Relaxed surfaces of FrPbF3 (R3m)

Miller indices refer to the conventional cell with roughly a = 7.0 Å, c = 7.8 Å. A slab's termination, or an adsorbate's site, needn't be the most stable one. Unless it was free, the lattice is the bulk crystal's, which may come from another functional.

A (01-12) slab (15 F, 5 Fr and 5 Pb atoms), relaxed in r2SCAN+rVV10 with the first 13 atoms held:
25
Lattice="4.8083 0 0 0 6.8705 0 0 0 33.5145" pbc="T T F"
Pb 2.185 3.435 13.332
Fr 4.614 0 13.369
F 4.509 3.435 13.558
F 2.294 1.885 15.076
F 2.294 4.985 15.076
Pb 2.085 0 16.695
Fr 4.514 3.435 16.732
F 4.409 0 16.921
F 2.194 1.55 18.439
F 2.194 5.32 18.439
Fr 4.414 0 20.095
Pb 1.984 3.435 20.058
F 4.309 3.435 20.284
F 2.254 4.54 9.196
Pb 2.259 6.651 9.943
Fr 4.65 3.265 10.223
F 4.662 6.503 10.319
F 2.302 1.52 11.714
F 2.264 5.522 11.839
F 2.024 1.739 21.72
F 2.02 5.354 21.66
F 4.419 6.436 23.194
Fr 4.419 3.227 23.35
Pb 2.02 6.598 23.495
F 2.018 4.598 24.404

A (11-23) slab (18 F, 6 Fr and 6 Pb atoms), relaxed in r2SCAN+rVV10 with the first 15 atoms held:
30
Lattice="4.8083 0 0 -0.3006 10.6575 0 0 0 30.4742" pbc="T T F"
Fr 4.514 8.452 12.519
F 2.395 3.093 12.686
F 2.294 6.384 13.453
Pb 2.285 0.943 13.591
F 4.609 1.157 13.664
Fr 4.614 4.161 14.687
F 2.194 9.46 14.854
F 2.395 2.093 15.62
Pb 2.085 7.31 15.759
F 4.409 7.523 15.832
Fr 4.414 10.528 16.855
F 2.294 5.169 17.022
F 2.194 8.46 17.788
Pb 2.185 3.019 17.927
F 4.509 3.233 18
F 2.378 1.177 9.061
Pb 2.117 9.627 9.306
F -0.23 9.784 9.73
Fr -0.046 2.02 10.541
F 2.149 7.504 10.771
F 2.196 10.319 11.406
Pb 2.244 5.361 11.466
F -0.115 5.357 11.846
F 2.4 0.574 18.868
Fr 4.553 6.211 18.858
F 2.228 4.214 19.893
F 4.489 9.717 19.894
Pb 2.074 9.467 20.159
Fr 4.717 2.053 20.962
F 2.333 0.443 21.647
